Relaxed crystal structures

Cr3O5 (C2/c), relaxed in r2SCAN:
{"group": "C2/c", "cell": {"a": 12.246, "b": 4.774, "c": 5.322, "beta": 101.89}, "sites": [["Cr", "4c", 0.25, 0.25, 0], ["Cr", "8f", 0.062, 0.254, 0.5725], ["O", "4e", 0, 0.4387, 0.25], ["O", "8f", 0.0953, 0.0979, 0.9259], ["O", "8f", 0.2027, 0.5811, 0.1617]]}
